Relaxed structures: Pm-3m Sc3InN(100) on P63/mmc Ru(10-10)

3 cells of Sc3InN(100) on 5 of Ru(10-10), with [010] along [0001]; the film is strained by +1.0% and −4.2% in the plane and +1.5% along its normal. The learned potential PET-MAD placed the film on the substrate, for up to three pairs of terminations. DFT then relaxed up to 6 Å on each side of the interface, with the rest of the substrate held and the rest of the film rigid, and the same atoms of each slab alone.

The interface (9 In, 9 N, 50 Ru and 27 Sc atoms), relaxed in r2SCAN+rVV10:
95
Lattice="0 4.2669 0 -13.4958 0 0 0 0 38.4" pbc="T T F"
Ru -10.796 3.196 7.568
Ru -8.097 3.196 7.568
Ru -5.397 3.196 7.568
Ru -2.698 3.196 7.568
Ru 0.001 3.196 7.568
Ru -12.144 1.063 8.229
Ru -9.445 1.063 8.229
Ru -6.746 1.063 8.229
Ru -4.047 1.063 8.229
Ru -1.348 1.063 8.229
Ru -12.147 3.199 9.753
Ru -9.448 3.199 9.753
Ru -6.749 3.199 9.753
Ru -4.05 3.199 9.753
Ru -1.35 3.199 9.753
Ru -10.797 1.065 10.523
Ru -8.098 1.065 10.523
Ru -5.399 1.065 10.523
Ru -2.699 1.065 10.523
Ru 0 1.065 10.523
Ru -10.797 3.2 12.107
Ru -8.098 3.2 12.107
Ru -5.399 3.2 12.107
Ru -2.7 3.2 12.107
Ru -0.001 3.2 12.107
Ru -12.141 1.066 12.855
Ru -9.448 1.066 12.893
Ru -6.755 1.066 12.856
Ru -4.045 1.066 12.872
Ru -1.354 1.066 12.872
Ru -12.125 3.199 14.411
Ru -6.773 3.199 14.412
Ru -4.022 3.199 14.449
Ru -9.447 3.199 14.507
Ru -1.378 3.199 14.451
Ru -5.383 1.065 15.123
Ru -0.019 1.065 15.126
Ru -10.788 1.066 15.235
Ru -8.107 1.066 15.239
Ru -2.701 1.065 15.283
Ru -5.4 3.199 16.642
Ru -0.001 3.199 16.644
Ru -10.805 3.199 16.784
Ru -8.092 3.199 16.79
Ru -2.7 3.199 16.866
Ru -12.197 1.066 17.379
Ru -6.697 1.066 17.382
Ru -4.104 1.065 17.539
Ru -1.296 1.065 17.544
Ru -9.451 1.065 17.618
Sc -5.051 3.198 19.246
Sc -0.38 3.198 19.249
Sc -9.465 3.198 19.363
Sc -11.675 1.064 19.73
Sc -7.255 1.064 19.727
N -4.907 1.064 19.715
Sc -2.716 1.064 19.727
N -0.527 1.064 19.72
N -9.464 1.064 19.771
Sc -4.97 1.064 21.829
Sc -0.464 1.064 21.83
Sc -9.464 1.064 21.877
In -11.717 3.197 21.909
In -7.212 3.197 21.908
In -2.717 3.197 21.922
Sc -11.715 1.065 24.122
N -9.465 1.063 24.121
Sc -7.216 1.065 24.122
N -4.966 1.063 24.121
Sc -2.717 1.065 24.122
N -0.468 1.063 24.121
Sc -9.464 3.197 24.121
Sc -4.965 3.197 24.121
Sc -0.467 3.197 24.121
In -11.714 3.193 26.339
In -7.215 3.193 26.339
In -2.716 3.193 26.339
Sc -9.462 1.064 26.369
Sc -4.964 1.064 26.369
Sc -0.465 1.064 26.369
Sc -11.711 1.06 28.623
N -9.461 1.059 28.602
Sc -7.213 1.06 28.623
N -4.962 1.059 28.602
Sc -2.714 1.06 28.623
N -0.464 1.059 28.602
Sc -9.46 3.193 28.622
Sc -4.961 3.193 28.622
Sc -0.463 3.193 28.622
In -11.713 3.192 30.748
In -7.214 3.192 30.748
In -2.716 3.192 30.748
Sc -9.462 1.062 30.824
Sc -4.964 1.062 30.824
Sc -0.465 1.062 30.824

The strained slab of Pm-3m Sc3InN(100) alone (9 In, 9 N and 27 Sc atoms), relaxed in r2SCAN+rVV10:
45
Lattice="0 4.2669 0 -13.4958 0 0 0 0 25.6" pbc="T T F"
Sc -9.469 3.193 7.175
Sc -4.97 3.194 7.175
Sc -0.472 3.193 7.176
Sc -11.719 1.06 7.265
Sc -7.22 1.06 7.266
Sc -2.721 1.06 7.265
N -9.469 1.06 7.356
N -4.971 1.06 7.355
N -0.472 1.06 7.356
Sc -9.47 1.06 9.545
Sc -4.971 1.06 9.545
Sc -0.473 1.06 9.545
In -11.718 3.194 9.529
In -7.22 3.194 9.529
In -2.721 3.194 9.529
Sc -11.72 1.062 11.787
N -9.47 1.06 11.786
Sc -7.221 1.062 11.787
N -4.971 1.06 11.786
Sc -2.722 1.062 11.787
N -0.473 1.06 11.786
Sc -9.469 3.194 11.785
Sc -4.97 3.194 11.785
Sc -0.471 3.194 11.785
Sc -9.467 1.061 14.034
Sc -4.968 1.061 14.034
Sc -0.47 1.061 14.034
In -11.718 3.19 14.004
In -7.22 3.19 14.004
In -2.721 3.19 14.004
Sc -11.716 1.057 16.288
N -9.466 1.056 16.267
Sc -7.218 1.057 16.288
N -4.967 1.056 16.267
Sc -2.719 1.057 16.288
N -0.469 1.056 16.267
Sc -9.464 3.19 16.287
Sc -4.966 3.19 16.287
Sc -0.467 3.19 16.287
In -11.718 3.189 18.413
In -7.219 3.189 18.413
In -2.72 3.189 18.413
Sc -9.467 1.059 18.488
Sc -4.969 1.059 18.488
Sc -0.47 1.059 18.488

The interface (9 In, 9 N, 50 Ru and 27 Sc atoms), relaxed in r2SCAN+rVV10:
95
Lattice="0 4.2669 0 -13.4958 0 0 0 0 38.4" pbc="T T F"
Ru -10.796 3.196 7.444
Ru -8.097 3.196 7.444
Ru -5.397 3.196 7.444
Ru -2.698 3.196 7.444
Ru 0.001 3.196 7.444
Ru -12.144 1.063 8.106
Ru -9.445 1.063 8.106
Ru -6.746 1.063 8.106
Ru -4.047 1.063 8.106
Ru -1.348 1.063 8.106
Ru -12.147 3.199 9.63
Ru -9.448 3.199 9.63
Ru -6.749 3.199 9.63
Ru -4.05 3.199 9.63
Ru -1.35 3.199 9.63
Ru -10.797 1.065 10.399
Ru -8.098 1.065 10.399
Ru -5.399 1.065 10.399
Ru -2.699 1.065 10.399
Ru 0 1.065 10.399
Ru -10.797 3.2 11.984
Ru -8.098 3.2 11.984
Ru -5.399 3.2 11.984
Ru -2.7 3.2 11.984
Ru -0.001 3.2 11.984
Ru -12.144 1.066 12.749
Ru -9.447 1.066 12.729
Ru -6.751 1.066 12.75
Ru -4.056 1.066 12.73
Ru -1.344 1.066 12.73
Ru -12.154 3.199 14.349
Ru -9.447 3.199 14.299
Ru -4.075 3.199 14.304
Ru -1.325 3.199 14.304
Ru -6.742 3.199 14.351
Ru -2.7 1.066 15.018
Ru -13.493 1.066 15.116
Ru -10.8 1.066 15.075
Ru -8.095 1.066 15.078
Ru -5.402 1.066 15.116
Ru -2.7 3.199 16.537
Ru -10.787 3.199 16.59
Ru -8.108 3.199 16.593
Ru -5.393 3.199 16.656
Ru -0.006 3.199 16.656
Ru -9.45 1.066 17.33
Ru -4.003 1.066 17.306
Ru -1.395 1.066 17.308
Ru -12.158 1.065 17.391
Ru -6.736 1.065 17.395
Sc -2.686 3.197 19.202
Sc -11.561 3.197 19.282
Sc -7.298 3.197 19.287
In -5.053 1.063 19.702
In -0.319 1.063 19.698
In -9.426 1.063 19.891
Sc -2.683 1.063 21.686
Sc -11.694 1.063 21.804
Sc -7.168 1.063 21.808
Sc -4.939 3.197 21.81
N -2.683 3.197 21.791
Sc -0.427 3.197 21.808
N -11.683 3.197 21.872
Sc -9.431 3.197 21.89
N -7.179 3.197 21.875
Sc -2.683 3.197 24.03
In -9.431 1.063 24.109
In -4.917 1.063 24.073
In -0.448 1.063 24.072
Sc -11.696 3.197 24.068
Sc -7.166 3.197 24.069
Sc -11.679 1.063 26.308
Sc -7.18 1.063 26.308
Sc -2.682 1.063 26.308
N -11.68 3.196 26.309
Sc -9.431 3.198 26.309
N -7.181 3.196 26.309
Sc -4.933 3.198 26.309
N -2.683 3.196 26.309
Sc -0.434 3.198 26.309
In -9.429 1.06 28.575
In -4.931 1.06 28.575
In -0.432 1.06 28.575
Sc -11.677 3.197 28.566
Sc -7.179 3.197 28.566
Sc -2.68 3.197 28.566
N -11.682 3.189 30.752
Sc -9.431 3.192 30.829
N -7.183 3.189 30.752
Sc -4.933 3.192 30.829
N -2.685 3.189 30.752
Sc -0.434 3.192 30.829
Sc -11.681 1.061 30.985
Sc -7.183 1.061 30.985
Sc -2.684 1.061 30.985

The strained slab of Pm-3m Sc3InN(100) alone (9 In, 9 N and 27 Sc atoms), relaxed in r2SCAN+rVV10:
45
Lattice="0 4.2669 0 -13.4958 0 0 0 0 25.6" pbc="T T F"
Sc -11.678 3.196 7.078
Sc -7.179 3.196 7.078
Sc -2.681 3.196 7.078
In -9.429 1.063 7.19
In -4.93 1.063 7.19
In -0.431 1.063 7.19
Sc -11.678 1.063 9.29
Sc -7.179 1.063 9.29
Sc -2.68 1.063 9.29
N -11.678 3.196 9.323
Sc -9.429 3.196 9.315
N -7.179 3.196 9.323
Sc -4.93 3.196 9.315
N -2.681 3.196 9.323
Sc -0.432 3.196 9.315
In -9.429 1.063 11.582
In -4.93 1.063 11.582
In -0.431 1.063 11.582
Sc -11.678 3.196 11.563
Sc -7.18 3.196 11.563
Sc -2.681 3.196 11.563
Sc -11.677 1.063 13.811
Sc -7.179 1.063 13.811
Sc -2.68 1.063 13.811
N -11.678 3.197 13.812
Sc -9.43 3.198 13.813
N -7.18 3.197 13.812
Sc -4.931 3.198 13.813
N -2.681 3.197 13.812
Sc -0.432 3.198 13.813
In -9.428 1.061 16.078
In -4.929 1.061 16.078
In -0.431 1.061 16.078
Sc -11.676 3.198 16.069
Sc -7.177 3.198 16.069
Sc -2.679 3.198 16.069
N -11.68 3.19 18.255
Sc -9.43 3.192 18.332
N -7.181 3.19 18.255
Sc -4.931 3.192 18.332
N -2.683 3.19 18.255
Sc -0.432 3.192 18.332
Sc -11.68 1.061 18.489
Sc -7.181 1.061 18.489
Sc -2.682 1.061 18.489
